Relaxed structures from a DFT study of Ti(NMe2)4 adsorbed on Si(100)-(2×1), with one F on each dimer atom

They can include metastable forms and reference structures, such as a clean host or a free molecule. Learned potentials proposed many of the starting structures, and made any amorphous part.

A slab (C8F8H40N4Si56Ti), relaxed in r2SCAN+rVV10 with the first 32 atoms held:
117
Lattice="10.8715 0 0 0 10.8715 0 0 0 34" pbc="T T F"
H 0.805 0.805 5.004
H 6.24 0.804 5
H 1.912 1.912 5.004
H 7.35 1.914 5
H 3.523 3.523 5.004
H 8.957 3.522 5
H 4.63 4.63 5.004
H 10.068 4.632 5
H 0.804 6.24 5
H 6.241 6.241 5.004
H 7.348 7.348 5.004
H 1.914 7.35 5
H 3.522 8.957 5
H 8.959 8.959 5.004
H 4.632 10.068 5
H 10.066 10.066 5.004
Si 0 0 5.927
Si 5.436 0 5.927
Si 2.718 2.718 5.927
Si 8.154 2.718 5.927
Si 0 5.436 5.927
Si 5.436 5.436 5.927
Si 2.718 8.154 5.927
Si 8.154 8.154 5.927
Si 4.077 1.359 7.286
Si 9.513 1.359 7.286
Si 1.359 4.077 7.286
Si 6.795 4.077 7.286
Si 4.077 6.795 7.286
Si 9.513 6.795 7.286
Si 1.359 9.513 7.286
Si 6.795 9.513 7.286
Si 8.13 0.025 8.633
Si 5.451 2.704 8.642
Si 10.852 2.741 8.64
Si 8.166 5.422 8.649
Si 2.706 5.45 8.644
Si 0.033 8.123 8.641
Si 5.413 8.175 8.647
Si 2.737 10.848 8.644
Si 1.364 1.366 9.925
Si 4.082 4.08 9.946
Si 6.769 6.784 9.947
Si 9.514 9.51 9.898
Si 6.79 1.363 10.059
Si 9.522 4.089 10.067
Si 1.383 6.793 10.075
Si 4.065 9.502 10.078
Si 8.154 8.162 11.223
Si 10.866 10.867 11.222
Si 2.718 2.72 11.265
Si 5.404 5.446 11.31
Si 5.418 0.014 11.447
Si 8.149 2.73 11.438
Si 0.035 5.426 11.465
Si 2.756 8.109 11.499
Si 9.554 1.3 12.678
Si 4.034 1.444 12.739
Si 6.756 4.137 12.732
Si 9.485 6.879 12.684
Si 6.829 9.453 12.681
Si 1.305 9.565 12.681
Si 1.441 4.005 12.759
Si 4.07 6.635 12.86
Si 2.218 0.482 13.894
Si 0.483 2.175 13.899
Si 7.701 5.955 13.88
Si 5.958 7.633 13.883
Si 10.331 8.726 13.881
Si 8.61 10.396 13.872
Si 4.968 3.243 13.969
Si 3.096 4.811 14.266
H 0.444 5.964 14.644
H 2.276 7.805 14.771
F 0.008 2.508 15.408
F 5.488 2.691 15.394
F 8.171 5.604 15.389
F 5.74 8.076 15.43
F 10.638 8.436 15.443
F 2.605 10.847 15.377
F 8.245 10.777 15.392
F 2.733 3.51 15.569
C 0.879 5.66 15.606
N 2.353 5.848 15.614
C 2.634 7.286 15.67
H 0.61 4.618 15.784
H 3.697 7.477 15.775
H 0.426 6.292 16.365
H 6.162 4.937 16.481
H 2.118 7.721 16.525
H 4.911 6.167 16.76
H 2.885 1.746 16.987
C 5.491 5.369 17.233
H 1.217 1.345 17.419
Ti 2.804 4.584 17.466
C 2.159 1.762 17.797
H 6.066 2.827 17.799
N 4.628 4.36 17.806
H 6.122 5.848 17.995
N 1.984 3.103 18.327
H 0.226 5.653 18.405
H 0.674 7.372 18.418
C 5.36 3.313 18.482
H 2.527 1.091 18.586
N 2.294 6.011 18.634
C 0.909 6.384 18.843
H 4.672 2.565 18.87
H 3.067 7.948 18.983
H 4.216 6.616 19.218
H 0.141 2.73 19.291
H 5.935 3.728 19.321
C 3.177 6.914 19.341
C 1.158 3.082 19.515
H 0.683 6.437 19.917
H 1.097 4.07 19.966
H 1.579 2.394 20.261
H 2.949 6.919 20.416

A slab (C8F8H40N4Si56Ti), relaxed in r2SCAN+rVV10 with the first 32 atoms held:
117
Lattice="10.8715 0 0 0 10.8715 0 0 0 34" pbc="T T F"
H 0.805 0.805 5.004
H 6.24 0.804 5
H 1.912 1.912 5.004
H 7.35 1.914 5
H 3.523 3.523 5.004
H 8.957 3.522 5
H 4.63 4.63 5.004
H 10.068 4.632 5
H 0.804 6.24 5
H 6.241 6.241 5.004
H 7.348 7.348 5.004
H 1.914 7.35 5
H 3.522 8.957 5
H 8.959 8.959 5.004
H 4.632 10.068 5
H 10.066 10.066 5.004
Si 0 0 5.927
Si 5.436 0 5.927
Si 2.718 2.718 5.927
Si 8.154 2.718 5.927
Si 0 5.436 5.927
Si 5.436 5.436 5.927
Si 2.718 8.154 5.927
Si 8.154 8.154 5.927
Si 4.077 1.359 7.286
Si 9.513 1.359 7.286
Si 1.359 4.077 7.286
Si 6.795 4.077 7.286
Si 4.077 6.795 7.286
Si 9.513 6.795 7.286
Si 1.359 9.513 7.286
Si 6.795 9.513 7.286
Si 8.134 0.018 8.636
Si 5.443 2.709 8.637
Si 10.858 2.74 8.646
Si 8.175 5.419 8.647
Si 2.694 5.454 8.644
Si 0.032 8.12 8.636
Si 5.417 8.175 8.644
Si 2.735 10.855 8.65
Si 1.37 1.377 9.948
Si 4.064 4.079 9.941
Si 6.786 6.788 9.935
Si 9.522 9.499 9.902
Si 6.791 1.372 10.041
Si 9.534 4.092 10.073
Si 1.362 6.787 10.081
Si 4.062 9.497 10.073
Si 8.172 8.148 11.238
Si 0.004 10.854 11.226
Si 2.705 2.75 11.309
Si 5.404 5.45 11.266
Si 5.42 0.024 11.418
Si 8.158 2.727 11.422
Si 0.021 5.434 11.506
Si 2.739 8.104 11.485
Si 6.846 9.486 12.643
Si 9.559 1.295 12.663
Si 4.037 1.424 12.733
Si 6.748 4.14 12.682
Si 1.308 9.549 12.699
Si 1.418 4.035 12.839
Si 4.07 6.633 12.805
Si 9.46 6.859 12.757
Si 5.914 7.7 13.811
Si 2.226 0.475 13.898
Si 0.486 2.14 13.904
Si 5.001 3.211 13.933
Si 7.583 5.978 13.875
Si 10.333 8.72 13.907
Si 8.615 10.403 13.876
Si 3.199 4.786 14.252
H 10.009 4.607 15.233
H 1.796 7.256 15.207
H 3.48 7.802 15.223
H 0.584 5.615 15.318
F 5.687 8.184 15.344
F 2.59 0.044 15.407
F 10.86 2.285 15.427
F 5.536 2.736 15.383
F 7.748 5.624 15.447
F 8.223 10.795 15.384
F 2.59 3.456 15.511
F 10.677 8.426 15.461
C 2.745 7.178 15.733
N 3.159 5.768 15.817
H 5.314 5.852 15.827
C 10.597 5.256 15.899
H 9.985 6.13 16.15
C 4.476 5.639 16.495
H 2.609 7.57 16.742
H 3.801 2.072 16.923
H 4.615 4.618 16.869
N 0.157 4.54 17.07
H 9.347 3.3 17.244
Ti 2.013 4.523 17.264
H 4.524 6.341 17.325
C 9.944 3.997 17.845
C 3.455 1.963 17.947
H 2.947 0.993 18.025
H 9.273 4.794 18.197
H 0.337 6.868 18.191
N 2.565 3.043 18.326
H 4.334 1.931 18.608
H 10.331 3.459 18.71
N 2.125 5.864 18.653
H 1.611 7.912 18.842
C 1.157 6.91 18.907
H 3.94 5.15 19.438
H 3.773 6.919 19.475
C 3.23 5.966 19.582
C 2.102 2.876 19.689
H 1.519 1.95 19.792
H 0.736 6.822 19.92
H 1.475 3.714 19.992
H 2.948 2.807 20.389
H 2.873 5.924 20.622

A slab (C8F8H40N4Si56Ti), relaxed in r2SCAN+rVV10 with the first 32 atoms held:
117
Lattice="10.8715 0 0 0 10.8715 0 0 0 34" pbc="T T F"
H 0.805 0.805 5.004
H 6.24 0.804 5
H 1.912 1.912 5.004
H 7.35 1.914 5
H 3.523 3.523 5.004
H 8.957 3.522 5
H 4.63 4.63 5.004
H 10.068 4.632 5
H 0.804 6.24 5
H 6.241 6.241 5.004
H 7.348 7.348 5.004
H 1.914 7.35 5
H 3.522 8.957 5
H 8.959 8.959 5.004
H 4.632 10.068 5
H 10.066 10.066 5.004
Si 0 0 5.927
Si 5.436 0 5.927
Si 2.718 2.718 5.927
Si 8.154 2.718 5.927
Si 0 5.436 5.927
Si 5.436 5.436 5.927
Si 2.718 8.154 5.927
Si 8.154 8.154 5.927
Si 4.077 1.359 7.286
Si 9.513 1.359 7.286
Si 1.359 4.077 7.286
Si 6.795 4.077 7.286
Si 4.077 6.795 7.286
Si 9.513 6.795 7.286
Si 1.359 9.513 7.286
Si 6.795 9.513 7.286
Si 8.134 0.021 8.643
Si 5.454 2.702 8.643
Si 10.85 2.739 8.642
Si 8.172 5.417 8.642
Si 2.7 5.455 8.645
Si 0.023 8.133 8.641
Si 5.418 8.171 8.643
Si 2.738 10.851 8.64
Si 1.357 1.356 9.925
Si 4.079 4.079 9.938
Si 6.795 6.792 9.934
Si 9.515 9.511 9.924
Si 6.795 1.365 10.068
Si 9.509 4.079 10.068
Si 1.36 6.793 10.07
Si 4.077 9.511 10.066
Si 2.714 2.712 11.249
Si 8.162 8.151 11.249
Si 10.87 10.87 11.25
Si 5.439 5.438 11.271
Si 5.436 0.002 11.45
Si 8.15 2.726 11.465
Si 10.867 5.436 11.459
Si 2.721 8.151 11.46
Si 9.569 1.304 12.717
Si 4.018 1.412 12.718
Si 1.409 4.014 12.715
Si 6.739 4.139 12.749
Si 4.137 6.745 12.739
Si 9.455 6.85 12.731
Si 6.859 9.461 12.703
Si 1.301 9.566 12.719
Si 2.215 0.497 13.918
Si 0.502 2.209 13.92
Si 4.922 3.216 13.924
Si 3.215 4.927 13.909
Si 7.65 5.951 13.949
Si 5.946 7.674 13.925
Si 10.366 8.662 13.922
Si 8.656 10.371 13.915
F 2.61 0.081 15.418
F 0.087 2.593 15.423
F 5.285 2.784 15.428
F 2.767 5.305 15.402
F 8.085 5.571 15.447
F 5.564 8.176 15.401
F 10.75 8.287 15.437
F 8.263 10.757 15.423
H 5.393 5.482 16.216
H 0.403 5.588 16.342
H 2.787 2.974 16.895
H 4.347 6.657 17.034
H 1.983 7.486 17.009
C 5.13 5.921 17.207
H 1.675 1.711 17.45
C 0.371 5.313 17.408
H 6.21 3.548 17.548
H 0.232 4.234 17.478
H 6.035 6.449 17.545
H 3.427 1.503 17.642
C 2.61 2.237 17.687
H 10.358 5.805 17.837
C 1.824 7.135 18.04
N 4.712 4.913 18.132
N 1.575 5.71 18.092
C 5.78 3.993 18.455
H 0.983 7.706 18.457
H 2.716 7.395 18.624
N 2.538 2.887 18.979
H 6.6 4.496 18.991
Ti 2.951 4.742 18.964
H 5.412 3.176 19.081
H 1.315 1.45 19.915
H 3.051 1.185 20.115
C 2.276 1.965 20.055
N 2.998 5.296 20.793
H 1.19 6.348 20.832
H 2.244 2.496 21.006
H 4.845 4.34 21.09
C 2.025 6.106 21.489
C 4.128 4.961 21.631
H 2.467 7.046 21.852
H 4.659 5.861 21.975
H 1.624 5.579 22.368
H 3.811 4.405 22.526

A slab (C8F8H40N4Si56Ti), relaxed in r2SCAN+rVV10 with the first 32 atoms held:
117
Lattice="10.8715 0 0 0 10.8715 0 0 0 34" pbc="T T F"
H 0.805 0.805 5.004
H 6.24 0.804 5
H 1.912 1.912 5.004
H 7.35 1.914 5
H 3.523 3.523 5.004
H 8.957 3.522 5
H 4.63 4.63 5.004
H 10.068 4.632 5
H 0.804 6.24 5
H 6.241 6.241 5.004
H 7.348 7.348 5.004
H 1.914 7.35 5
H 3.522 8.957 5
H 8.959 8.959 5.004
H 4.632 10.068 5
H 10.066 10.066 5.004
Si 0 0 5.927
Si 5.436 0 5.927
Si 2.718 2.718 5.927
Si 8.154 2.718 5.927
Si 0 5.436 5.927
Si 5.436 5.436 5.927
Si 2.718 8.154 5.927
Si 8.154 8.154 5.927
Si 4.077 1.359 7.286
Si 9.513 1.359 7.286
Si 1.359 4.077 7.286
Si 6.795 4.077 7.286
Si 4.077 6.795 7.286
Si 9.513 6.795 7.286
Si 1.359 9.513 7.286
Si 6.795 9.513 7.286
Si 8.128 0.02 8.639
Si 5.449 2.7 8.644
Si 10.855 2.738 8.646
Si 2.701 5.448 8.643
Si 8.175 5.418 8.641
Si 0.027 8.124 8.64
Si 5.412 8.185 8.643
Si 2.735 10.858 8.644
Si 1.367 1.366 9.942
Si 4.067 4.067 9.944
Si 6.791 6.801 9.918
Si 9.511 9.505 9.909
Si 6.784 1.357 10.066
Si 9.516 4.08 10.07
Si 1.368 6.785 10.071
Si 4.075 9.529 10.075
Si 5.43 5.449 11.239
Si 8.159 8.15 11.244
Si 10.862 10.862 11.232
Si 2.721 2.708 11.302
Si 8.138 2.724 11.443
Si 5.418 0.027 11.484
Si 0.023 5.417 11.469
Si 2.728 8.153 11.454
Si 9.556 1.301 12.687
Si 6.707 4.13 12.697
Si 4.143 6.741 12.723
Si 9.473 6.842 12.708
Si 6.854 9.465 12.704
Si 1.298 9.565 12.698
Si 4.027 1.439 12.815
Si 1.432 4.019 12.775
Si 2.187 0.48 13.939
Si 0.479 2.183 13.913
Si 7.669 5.91 13.88
Si 5.992 7.634 13.888
Si 10.357 8.665 13.901
Si 8.653 10.377 13.901
Si 4.898 3.312 13.987
Si 3.137 5.068 14.042
H 3.33 7.737 15.155
F 10.84 2.477 15.415
F 5.605 2.924 15.389
F 8.035 5.531 15.404
N 2.469 5.825 15.436
F 5.721 7.991 15.44
F 10.704 8.295 15.433
F 2.445 10.794 15.431
F 8.264 10.761 15.417
F 3.025 2.593 15.85
H 1.208 4.21 15.932
C 2.849 7.14 15.931
H 1.951 7.676 16.25
C 1.447 5.211 16.273
H 0.539 5.825 16.265
H 4.785 10.154 16.25
H 5.601 0.849 16.439
H 3.541 7.086 16.781
C 5.162 0.007 16.983
H 5.715 4.992 17.078
H 3.965 4.895 17.323
H 1.786 5.126 17.313
H 1.121 1.254 17.527
H 5.978 10.396 17.539
Ti 3.617 2.25 17.612
C 4.934 4.71 17.8
N 4.108 0.455 17.876
H 7.131 3.174 17.91
H 3.013 9.53 17.904
H 0.155 2.619 18.094
N 5.05 3.322 18.196
C 0.948 1.916 18.382
C 3.483 10.245 18.595
C 6.367 2.98 18.677
H 5.014 5.387 18.663
N 2.167 2.608 18.755
H 6.405 1.925 18.95
H 0.572 1.298 19.209
H 4.221 9.69 19.191
H 2.718 10.629 19.27
H 6.63 3.575 19.563
H 1.226 4.26 19.663
C 1.998 3.504 19.87
H 2.937 4.014 20.088
H 1.684 2.962 20.773
